Relaxed structures from a DFT study of hexafluorobutadiene adsorbed on hydroxylated wurtzite ZnO(10-10), with 3.0 terminal OH, 3.0 bridging OH and 3.0 H2O per nm²

They can include metastable forms and reference structures, such as a clean host or a free molecule. Learned potentials proposed many of the starting structures, and made any amorphous part.

A slab (C4F6H32O80Zn64), relaxed in r2SCAN+rVV10 with the first 88 atoms held:
186
Lattice="12.9027 0 0 0 10.3924 0 0 0 35" pbc="T T F"
H 1.854 4.167 5.003
H 8.318 4.17 5.008
H 1.847 9.373 5
H 8.319 9.37 5.009
H 6.069 4.037 5.57
H 12.515 4.037 5.569
H 6.075 9.238 5.571
H 12.517 9.236 5.568
O 1.286 4.003 5.761
O 5.088 4.026 5.765
O 7.744 4.007 5.762
O 11.533 4.026 5.764
O 1.282 9.206 5.76
O 5.092 9.226 5.764
O 7.747 9.205 5.763
O 11.533 9.224 5.76
H 4.942 3.122 6.176
H 11.389 3.121 6.174
H 4.946 8.321 6.171
H 11.388 8.32 6.169
H 1.544 2.453 6.562
H 7.999 2.456 6.565
H 1.546 7.647 6.561
H 8.002 7.651 6.565
O 4.84 1.925 7.349
O 11.291 1.925 7.347
Zn 1.596 5.087 7.326
Zn 8.048 5.091 7.327
O 4.841 7.121 7.347
O 11.292 7.121 7.347
Zn 1.595 10.286 7.326
Zn 8.048 10.287 7.33
Zn 4.858 0.016 7.388
Zn 11.307 0.016 7.384
O 1.598 1.899 7.387
O 8.049 1.902 7.389
Zn 4.857 5.213 7.388
Zn 11.308 5.212 7.388
O 1.599 7.095 7.386
O 8.051 7.097 7.39
Zn 3.285 2.573 8.286
Zn 6.37 2.577 8.334
Zn 9.738 2.574 8.288
Zn 12.822 2.575 8.333
O 3.223 4.545 8.29
O 9.675 4.546 8.292
Zn 3.287 7.769 8.285
Zn 6.372 7.772 8.333
Zn 9.739 7.77 8.288
Zn 12.823 7.772 8.332
O 3.223 9.742 8.289
O 9.676 9.742 8.292
O 0.008 4.541 8.365
O 6.46 4.542 8.366
O 0.007 9.737 8.365
O 6.46 9.737 8.367
O 3.217 1.942 10.145
O 9.669 1.943 10.146
O 3.217 7.139 10.144
O 9.669 7.139 10.147
O 0 1.941 10.18
O 6.451 1.942 10.181
Zn 0.002 5.164 10.217
Zn 3.221 5.161 10.169
Zn 6.453 5.164 10.218
Zn 9.673 5.161 10.171
O 0 7.138 10.18
O 6.451 7.138 10.181
Zn 0.001 10.359 10.217
Zn 3.221 10.357 10.169
Zn 6.452 10.36 10.218
Zn 9.673 10.357 10.171
Zn 1.617 2.58 11.08
Zn 4.825 2.575 11.082
Zn 8.068 2.58 11.08
Zn 11.278 2.576 11.082
O 1.624 4.546 11.136
O 4.824 4.545 11.131
O 8.075 4.546 11.136
O 11.277 4.545 11.132
Zn 1.617 7.777 11.079
Zn 4.826 7.771 11.081
Zn 8.068 7.777 11.08
Zn 11.279 7.772 11.082
O 1.623 9.742 11.136
O 4.824 9.74 11.131
O 8.075 9.743 11.136
O 11.276 9.74 11.132
O 1.597 7.159 12.947
Zn 1.608 -0.001 12.981
Zn 4.843 0.005 12.976
O 1.63 1.965 12.966
O 4.838 1.97 12.973
O 8.036 1.964 12.959
O 11.294 1.959 12.952
Zn 1.606 5.188 12.983
Zn 4.839 5.178 12.987
Zn 8.075 5.196 12.982
Zn 11.296 5.184 12.983
O 4.843 7.159 12.958
O 8.05 7.167 12.95
O 11.288 7.156 12.953
Zn 8.049 10.391 12.991
Zn 11.279 10.381 12.981
Zn 0.007 2.582 13.899
Zn 6.443 2.591 13.944
Zn 9.665 2.583 13.876
O 3.213 4.542 13.886
O 0.004 4.557 13.919
O 6.467 4.563 13.899
O 9.68 4.555 13.896
Zn 3.211 7.784 13.86
Zn 6.454 7.788 13.903
Zn 9.669 7.782 13.882
Zn 12.896 7.767 13.914
O -0.001 9.744 13.895
O 3.231 9.762 13.913
O 9.66 9.754 13.902
Zn 3.232 2.575 13.95
O 6.434 9.77 13.961
Zn 3.205 0.037 15.726
O 9.664 1.952 15.717
Zn 3.269 5.174 15.726
Zn 9.773 5.192 15.744
O 3.184 7.157 15.703
O 9.659 7.157 15.724
Zn 12.813 10.388 15.742
Zn 6.445 0.044 15.795
O 0.018 1.96 15.761
O 3.262 1.973 15.839
O 6.429 1.986 15.833
Zn 6.436 5.199 15.752
Zn 12.839 5.162 15.788
O 12.885 7.133 15.78
O 6.471 7.194 15.782
Zn 9.746 10.383 15.753
O 4.851 4.631 16.632
O 1.599 9.662 16.635
Zn 11.284 2.613 16.68
O 1.616 4.487 16.701
O 8.1 4.513 16.658
O 11.291 4.521 16.729
Zn 4.809 7.668 16.663
Zn 11.267 7.813 16.703
O 4.809 9.672 16.719
O 8.059 9.712 16.713
O 11.289 9.721 16.71
Zn 1.621 2.498 16.825
Zn 8.089 2.517 16.797
Zn 1.595 7.672 16.761
Zn 8.088 7.71 16.791
Zn 4.875 2.685 16.895
H 1.683 5.037 17.528
H 8.131 5.053 17.494
H 1.498 10.224 17.462
H 8.165 10.304 17.524
H 4.627 10.017 17.622
H 11.253 0.525 17.891
H 4.712 5.705 17.889
H 11.189 5.725 17.921
O 1.466 1.222 18.285
O 8.495 1.35 18.282
O 11.118 1.427 18.307
O 1.934 6.596 18.313
O 4.566 6.604 18.329
O 8.383 6.59 18.319
O 11.034 6.63 18.319
H 10.131 1.429 18.502
H 3.579 6.616 18.519
H 10.051 6.632 18.517
H 2.777 0.817 18.818
H 0.771 1.389 18.93
C 4.601 2.658 18.912
O 3.718 0.401 18.989
H 7.933 1.49 19.049
F 6.811 3.589 19.018
F 3.29 3.209 19.068
H 7.813 6.703 19.086
H 1.393 6.751 19.093
F 5.824 0.757 19.486
C 4.55 1.29 19.566
C 5.55 3.583 19.554
C 5.339 4.491 20.501
F 4.28 1.383 20.906
F 6.235 5.394 20.854
F 4.217 4.64 21.159
